Relaxed structures: amorphous Fe49Co27Y18B6

A learned potential made each cell by melting and quenching, and DFT then relaxed it at 0 K.

A cell of the glass, with its volume free (B6Co26Fe48Y18), relaxed in r2SCAN:
98
Lattice="11.3152 0 0 0 11.3152 0 0 0 11.3152" pbc="T T T"
Co 11.274 1.732 0.175
Fe 3.893 4.094 0.206
Fe 3.027 0.168 0.316
Fe 7.957 11.037 0.315
Co 6.12 3.485 0.532
Fe 0.549 10.584 0.635
Fe 5.586 0.272 0.7
Fe 0.879 8.211 0.658
Fe 4.501 9.418 0.704
Y 3.221 6.808 0.842
Y 9.389 8.668 0.835
Fe 6.248 7.573 1.011
Y 8.453 5.229 1.356
Fe 9.903 0.324 1.589
Co 4.14 2.14 1.611
Y 0.816 4.697 1.712
Fe 2.371 9.673 1.944
Fe 6.601 9.856 1.941
Co 10.226 2.645 2.022
Y 7.295 1.718 2.468
Co 4.324 11.158 2.642
Y 1.541 1.246 2.788
Y 5.484 4.84 2.869
Co 7.574 7.943 2.887
Co 3.088 3.568 3.048
Fe 11.192 10.007 3.066
Fe 1.452 7.725 3.194
Fe 8.625 10.135 3.197
Y 4.733 8.393 3.612
Fe 9.882 1.031 3.844
Fe 4.677 1.864 3.924
Y 10.024 7.302 4.176
Fe 6.234 11.008 4.215
Co 1.971 9.795 4.281
Co 7.064 6.665 4.606
B 8.245 0.088 4.738
Fe 7.734 4.461 4.715
Fe 7.495 1.974 5
Fe 3.764 11.071 4.988
Y 10.832 3.638 5.053
Y 2.867 5.653 5.101
Fe 0.321 0.223 5.225
B 0.205 9.359 5.194
Fe 7.544 8.912 5.368
Co 5.607 3.453 5.514
Fe 9.702 10.109 5.469
B 5.939 5.398 5.65
Fe 1.211 7.729 5.7
Co 3.381 8.675 5.935
Co 5.477 9.81 6.128
Fe 5.594 1.154 6.166
Y 2.851 2.291 6.216
Fe 9.44 1.151 6.274
Co 5.508 7.249 6.352
Co 7.514 11.076 6.633
Co 0.051 5.979 6.782
Co 0.195 1.653 7.081
Y 8.429 6.529 7.126
Fe 4.628 4.893 7.218
Fe 10.721 8.428 7.234
B 8.736 9.395 7.175
Y 1.696 10.341 7.336
B 5.164 2.961 7.482
Y 7.876 3.154 7.476
Co 4.241 11.059 7.51
Fe 1.837 4.587 7.762
Co 10.662 3.986 8.013
Fe 10.228 10.838 7.96
Fe 4.5 8.687 8.073
Fe 6.842 8.946 8.065
Fe 5.735 1.317 8.532
Fe 5.982 6.433 8.535
Y 2.18 7.301 8.485
Fe 8.023 11.297 8.897
Co 10.24 1.728 9.018
Fe 1.256 2.543 8.969
Co 3.573 3.241 8.969
Co 3.089 0.88 9.215
Fe 9.019 8.967 9.212
Fe 5.846 3.918 9.372
Fe 3.97 5.528 9.558
Y 10.567 6.417 9.738
Fe 0.103 9.247 9.72
Fe 0.915 0.299 9.782
Co 8.065 4.931 9.761
Co 4.669 10.489 9.789
B 6.423 0.262 10.18
Fe 1.742 4.677 10.205
Fe 7.601 7.171 10.153
Fe 4.995 7.827 10.198
Fe 10.686 3.705 10.474
Co 2.509 9.417 10.543
Co 9.988 11.103 10.45
Fe 4.778 1.899 10.579
Fe 6.702 9.434 10.617
Y 8.177 2.272 10.739
Co 5.882 5.638 11.087
Fe 2.185 2.438 11.206

A cell of the glass, with its volume free (B6Co28Fe50Y18), relaxed in r2SCAN:
102
Lattice="11.4203 0 0 0 11.4203 0 0 0 11.4203" pbc="T T T"
Co 1.694 10.915 0.137
Fe 9.209 1.333 0.41
Co 10.097 8.662 0.691
Y 3.318 4.22 0.809
Co 5.013 6.687 0.818
Y 4.033 9.385 0.994
Fe 0.356 4.925 1.134
Fe 1.163 8.777 1.158
Co 7.67 3.182 1.309
Y 8.838 5.786 1.315
Co 2.1 6.712 1.293
Co 6.761 0.84 1.547
Fe 2.247 1.232 1.59
Fe 8.916 10.687 1.616
Co 10.153 3.104 1.883
Fe 5.976 4.846 1.928
Fe 11.352 0.788 2.085
Fe 11.081 7.058 2.515
Co 6.567 7.326 2.489
Fe 8.798 8.394 2.623
Fe 1.058 3.05 2.663
Fe 10.939 9.607 2.728
Fe 1.88 10.66 2.717
Co 8.66 1.347 2.838
Co 3.98 6.317 2.87
Co 7.006 10.181 2.894
Co 6.296 2.833 3.219
Fe 1.734 5.466 3.206
Y 4.307 0.909 3.263
B 10.051 11.36 3.308
Co 4.219 4.074 3.421
Fe 10.799 4.742 3.513
Fe 8.448 3.774 3.557
Co 9.087 6.255 4.146
Y 1.69 8.231 4.076
Y 4.856 8.74 4.152
Fe 1.557 1.071 4.3
Fe 6.942 0.875 4.373
Fe 7.599 8.202 4.564
Y 6.36 5.512 4.655
Fe 9.004 10.411 4.656
Co 0.146 10.718 4.684
Y 10.417 2.117 4.769
Fe 10.219 8.183 4.849
Co 0.267 6.109 5.192
Fe 2.811 10.711 5.227
Y 2.179 3.726 5.294
Fe 3.389 6.264 5.254
Fe 5.098 2.649 5.441
Co 6.641 10.165 5.423
Co 7.476 2.834 5.68
Co 4.966 0.218 6.001
B 8.335 6.925 6
Fe 8.89 4.739 6.136
B 10.604 9.773 6.191
Fe 7.911 0.345 6.545
Co 2.9 1.243 6.53
Fe 6.455 7.833 6.691
Fe 0.485 8.293 6.742
Co 10.132 0.133 6.81
Fe 8.769 8.936 6.876
Co 10.141 6.641 7.006
Fe 1.133 10.747 6.989
Co 0.664 1.879 7.077
Fe 11.249 4.443 7.086
Fe 9.387 2.369 7.241
Co 1.643 6.146 7.158
Y 3.531 8.646 7.21
Y 5.125 5.303 7.5
Fe 6.084 10.01 7.634
Y 6.123 1.713 8.143
Fe 7.887 6.464 8.084
Co 3.882 11.329 8.165
B 10.992 0.903 8.509
Y 2.547 3.449 8.498
B 7.428 8.479 8.501
B 1.248 9.043 8.547
Fe 10.682 10.019 8.466
Fe 8.204 3.818 8.595
Fe 8.105 10.407 8.745
Fe 10.853 3.054 8.933
Co 0.177 7.273 8.874
Fe 1.653 0.629 8.973
Fe 5.66 7.627 9.092
Fe 9.837 5.532 9.236
Fe 9.051 1.231 9.346
Fe 9.394 8.056 9.443
Co 2.627 10.042 9.658
Fe 5.088 9.956 9.719
Fe 0.641 5.017 9.975
Y 2.813 7.093 10.053
Fe 0.323 9.197 10.381
Fe 11.074 0.109 10.521
Y 6.447 5.011 10.459
Fe 7.239 2.319 10.637
Co 9.269 10.289 10.726
Fe 7.068 11.403 10.8
Fe 9.391 3.595 10.867
Y 4.32 1.069 10.955
Y 0.682 2.431 11.225
Fe 11.282 6.9 11.25
Y 7.185 8.62 11.407

A cell of the glass, with its volume free (B6Co26Fe48Y18), relaxed in r2SCAN:
98
Lattice="11.3122 0 0 0 11.3122 0 0 0 11.3122" pbc="T T T"
Fe 3.036 3.896 0.214
Fe 9.14 4.213 0.423
Fe 5.114 9.759 0.448
Fe 6.403 7.512 0.517
Fe 3.131 1.271 0.791
Fe 5.69 0.858 0.909
Co 0.824 1.996 0.993
Y 9.613 7.127 0.985
Fe 0.595 4.395 1.281
Y 2.147 9.542 1.277
Y 10.142 10.759 1.547
Fe 2.244 6.232 1.647
Fe 4.875 3.014 1.709
Fe 7.339 3.309 1.806
Co 4.501 5.451 1.766
Fe 9.97 2.623 1.884
Fe 4.448 7.789 1.932
Co 8.067 1.109 1.981
Fe 6.797 5.669 2.127
B 8.714 4.906 2.348
Co 2.656 3.176 2.499
Y 6.862 9.675 2.515
Co 4.245 11.183 2.45
Fe 1.709 0.98 2.862
Fe 10.577 5.049 3.046
Co 6.19 1.564 3.262
Co 0.647 10.329 3.448
Co 0.305 3.008 3.509
Y 0.585 7.606 3.694
Fe 1.844 4.913 3.774
Co 3.467 6.574 3.827
Co 5.786 7.152 3.792
Fe 3.916 1.69 3.988
Co 9.651 9.761 4.177
Fe 8.098 0.308 4.307
Fe 10.834 0.928 4.319
Y 8.433 6.913 4.252
Y 8.596 3.208 4.391
Y 5.091 4.313 4.356
Y 3.696 9.116 4.681
Fe 5.552 0.033 4.948
Co 2.375 0.179 4.894
Fe 1.873 2.735 5.197
Fe 7.152 9.488 5.312
B 4.731 6.742 5.591
Fe 0.551 9.987 5.595
B 6.125 7.729 5.789
Co 6.407 2.083 5.942
Y 11.246 5.254 5.916
Fe 2.574 6.437 5.928
Fe 10.051 8.365 5.961
Co 10.721 2.521 6.137
Fe 0.886 0.826 6.604
Co 1 8.076 6.74
Y 9.397 11.05 6.798
Y 3.897 1.313 7.133
Fe 6.693 0.039 7.225
Co 8.533 2.489 7.156
Fe 4.969 9.684 7.216
Co 2.378 10.174 7.175
Y 7.548 5.18 7.274
Co 5.33 7.09 7.545
Fe 7.33 8.645 7.473
Co 3.278 7.987 7.626
Y 3.919 4.631 7.683
Fe 1.331 2.893 7.762
Fe 10.483 4.051 8.208
Fe 1.36 6.33 8.273
Fe 6.422 2.515 8.418
Fe 0.39 10.323 8.365
B 1.482 0.805 8.546
Fe 10.691 1.534 8.664
Y 10.052 7.708 8.684
Co 8.23 1.036 9.047
B 7.691 10.361 8.994
Co 1.607 8.475 9.161
Fe 6.736 7.079 9.403
Co 5.946 0.39 9.501
Co 8.731 3.375 9.497
Fe 1.786 4.428 9.486
Fe 5.956 9.297 9.464
Y 3.334 10.62 9.734
Fe 9.667 10.643 9.806
Fe 2.266 2.115 9.921
Fe 8.617 5.669 9.949
Co 10.93 5.371 10.172
Co 4.61 2.157 10.309
Fe 11.286 3.069 10.431
Y 3.703 7.092 10.403
Fe 8.051 8.801 10.508
Fe 0.599 0.355 10.558
Y 6.004 4.653 10.709
Fe 0.062 9.29 10.667
Fe 7.199 2.211 10.93
Fe 9.543 1.539 11.061
Co 0.899 7.198 11.11
Fe 7.583 11.046 11.147
B 1.66 5.421 11.17

A cell of the glass, with its volume free (B6Co28Fe50Y18), relaxed in r2SCAN:
102
Lattice="11.4089 0 0 0 11.4089 0 0 0 11.4089" pbc="T T T"
Co 3.046 3.891 0.052
Fe 0.75 4.432 0.14
Y 1.534 7.179 0.209
Fe 5.891 1.341 0.327
Fe 4.526 8.049 0.302
Y 7.04 9.911 0.265
Y 3.097 10.481 0.299
Fe 9.615 0.214 0.436
B 9.799 9.472 0.545
Y 0.975 1.696 0.59
Co 8.735 7.679 0.745
Y 9.153 3.188 0.757
Fe 10.339 5.871 0.8
B 8.036 5.739 1.044
Fe 3.859 5.8 1.207
Fe 3.736 1.84 1.471
Co 7.778 0.797 1.781
Fe 10.797 8.141 1.77
Fe 11.341 10.526 1.753
Co 4.856 3.749 2.13
Co 11.355 4.169 2.32
Fe 2.354 4.169 2.354
Y 6.237 7.147 2.462
Co 3.584 7.918 2.483
Co 10.384 1.299 2.579
Fe 1.701 9.178 2.601
Fe 6.082 1.899 2.814
Fe 7.132 4.286 2.779
Co 1.929 0.246 2.854
Fe 0.823 6.277 3.007
B 2.961 6.08 3.121
Y 4.907 10.529 3.108
Y 8.789 10.11 3.422
Fe 0.957 2.405 3.624
B 10.124 3.166 3.57
Y 9.373 6.21 3.644
Fe 8.358 2.088 3.795
Co 4.583 5.085 3.844
Co 11.404 8.532 4.021
Fe 0.035 10.949 4.095
Y 3.67 2.141 4.294
Co 6.819 5.672 4.593
Fe 2.412 7.489 4.649
Co 6.68 0.581 4.766
Fe 2.48 9.87 4.789
Fe 11.347 4.369 4.895
Fe 2.335 4.966 4.873
Fe 10.643 1.757 5.152
Fe 7.177 8.086 5.187
Fe 9.018 3.822 5.418
Fe 1.607 0.538 5.471
Fe 0.405 6.704 5.636
Y 6.262 3.262 5.787
Co 8.572 1.394 6.101
Y 4.873 6.652 6.129
Co 10.241 10.974 6.081
Fe 1.45 2.825 6.152
Fe 0.593 9.304 6.168
Fe 7.732 10.474 6.264
B 2.302 6.269 6.634
Y 4.902 10.065 6.617
Fe 7.777 5.843 6.656
Y 9.502 8.278 6.949
Fe 10.122 5.384 6.956
Fe 2.518 8.252 7.019
Fe 3.282 4.324 7.079
Co 10.746 3.081 7.239
Co 0.978 4.851 7.256
Co 6.804 8.228 7.408
Co 1.99 10.52 7.432
Fe 0.297 0.968 7.477
Fe 6.791 0.888 7.613
Y 3.559 1.449 7.629
Fe 9.144 0.242 8.129
Co 5.543 4.404 8.166
Fe 0.642 7.044 8.17
Fe 11.149 10.108 8.471
Y 8.43 3.402 8.578
B 8.961 6.085 8.553
Co 7.315 10.204 8.697
Fe 6.829 6.235 8.847
Fe 1.244 2.797 8.947
Co 3.645 10.036 9.121
Y 3.885 6.625 9.232
Fe 5.838 2.258 9.317
Co 3.721 3.672 9.332
Fe 1.653 8.915 9.28
Fe 1.769 4.987 9.449
Fe 5.64 8.728 9.419
Co 1.561 0.227 9.515
Fe 10.761 5.271 9.557
Co 8.13 8.084 9.553
Fe 5.431 11.367 9.599
Fe 10.652 1.054 9.759
Co 9.32 10.103 9.975
Co 7.834 0.956 10.216
Fe 10.386 7.793 10.24
Fe 3.626 1.601 10.459
Co 8.622 5.841 10.514
Fe 0.182 10.116 10.861
Co 6.542 7.031 11.145
Y 6.032 4.366 11.151
